Relaxed surfaces of LaMgNi4 (F-43m)

Miller indices refer to the conventional cell with roughly a = 7.1 Å. A slab's termination, or an adsorbate's site, needn't be the most stable one. Unless it was free, the lattice is the bulk crystal's, which may come from another functional.

A (100) slab (6 La, 6 Mg and 24 Ni atoms), relaxed in RPBE:
36
Lattice="7.2205 0 0 0 7.2205 0 0 0 26.4708" pbc="T T F"
Mg 5.415 1.805 8.051
Ni 2.855 1.031 8.949
Ni 0.755 2.579 8.949
Ni 6.189 4.368 8.943
Ni 4.642 6.463 8.943
La 3.301 3.916 9.275
La 0.31 6.915 9.275
Ni 4.56 0.942 10.615
Ni 6.271 2.668 10.615
Ni 0.854 4.47 10.623
Ni 2.756 6.361 10.623
Mg 5.415 5.415 11.343
Mg 1.805 1.805 11.355
Ni 6.366 0.858 12.315
Ni 4.465 2.752 12.315
Ni 2.722 4.495 12.341
Ni 0.888 6.336 12.341
La 3.628 0 13.235
La 7.203 3.61 13.235
Ni 0.888 0.884 14.13
Ni 2.722 2.726 14.13
Ni 4.465 4.469 14.156
Ni 6.366 6.362 14.156
Mg 5.415 1.805 15.128
Mg 1.805 5.415 15.116
Ni 2.756 0.86 15.848
Ni 0.854 2.751 15.848
Ni 6.271 4.552 15.856
Ni 4.56 6.278 15.856
La 0.31 0.306 17.195
La 3.301 3.304 17.195
Ni 4.642 0.757 17.528
Ni 6.189 2.853 17.528
Ni 0.755 4.641 17.521
Ni 2.855 6.19 17.521
Mg 5.415 5.415 18.419

A (100) slab with N added as an adsorbate (6 La, 6 Mg, 1 N and 24 Ni atoms), relaxed in RPBE with the first 25 atoms held:
37
Lattice="7.2205 0 0 0 7.2205 0 0 0 26.4708" pbc="T T F"
Mg 5.415 1.805 6.801
Ni 2.855 1.031 7.699
Ni 0.755 2.579 7.699
Ni 6.189 4.368 7.693
Ni 4.642 6.463 7.693
La 3.301 3.916 8.025
La 0.31 6.915 8.025
Ni 4.56 0.942 9.365
Ni 6.271 2.668 9.365
Ni 0.854 4.47 9.373
Ni 2.756 6.361 9.373
Mg 1.805 1.805 10.105
Mg 5.415 5.415 10.093
Ni 6.366 0.858 11.065
Ni 4.465 2.752 11.065
Ni 2.722 4.495 11.091
Ni 0.888 6.336 11.091
La 3.628 0 11.985
La 7.203 3.61 11.985
Ni 0.888 0.884 12.88
Ni 2.722 2.726 12.88
Ni 4.465 4.469 12.906
Ni 6.366 6.362 12.906
Mg 5.415 1.805 13.878
Mg 1.805 5.415 13.866
Ni 2.799 0.882 14.62
Ni 0.811 2.729 14.62
Ni 6.234 4.527 14.614
Ni 4.597 6.304 14.614
La 0.323 0.258 15.939
La 3.288 3.353 15.939
Ni 4.817 0.769 16.304
Ni 6.014 2.842 16.304
Ni 0.542 4.411 16.411
Ni 3.068 6.42 16.41
N 1.806 5.415 17.021
Mg 5.415 5.416 17.195

A (100) slab with N added as an adsorbate (6 La, 6 Mg, 1 N and 24 Ni atoms), relaxed in RPBE with the first 25 atoms held:
37
Lattice="7.2205 0 0 0 7.2205 0 0 0 26.4708" pbc="T T F"
Mg 5.415 1.805 6.801
Ni 2.855 1.031 7.699
Ni 0.755 2.579 7.699
Ni 6.189 4.368 7.693
Ni 4.642 6.463 7.693
La 3.301 3.916 8.025
La 0.31 6.915 8.025
Ni 4.56 0.942 9.365
Ni 6.271 2.668 9.365
Ni 0.854 4.47 9.373
Ni 2.756 6.361 9.373
Mg 1.805 1.805 10.105
Mg 5.415 5.415 10.093
Ni 6.366 0.858 11.065
Ni 4.465 2.752 11.065
Ni 2.722 4.495 11.091
Ni 0.888 6.336 11.091
La 3.628 0 11.985
La 7.203 3.61 11.985
Ni 0.888 0.884 12.88
Ni 2.722 2.726 12.88
Ni 4.465 4.469 12.906
Ni 6.366 6.362 12.906
Mg 5.415 1.805 13.878
Mg 1.805 5.415 13.866
Ni 2.788 0.825 14.555
Ni 0.931 2.669 14.61
Ni 6.245 4.576 14.588
Ni 4.559 6.278 14.597
La 0.399 0.361 16.115
La 3.243 3.211 16.108
Ni 2.842 6.174 16.249
Ni 4.655 0.769 16.256
Ni 6.216 2.853 16.304
Ni 0.753 4.615 16.295
N 0.814 2.799 16.608
Mg 5.395 5.432 17.072
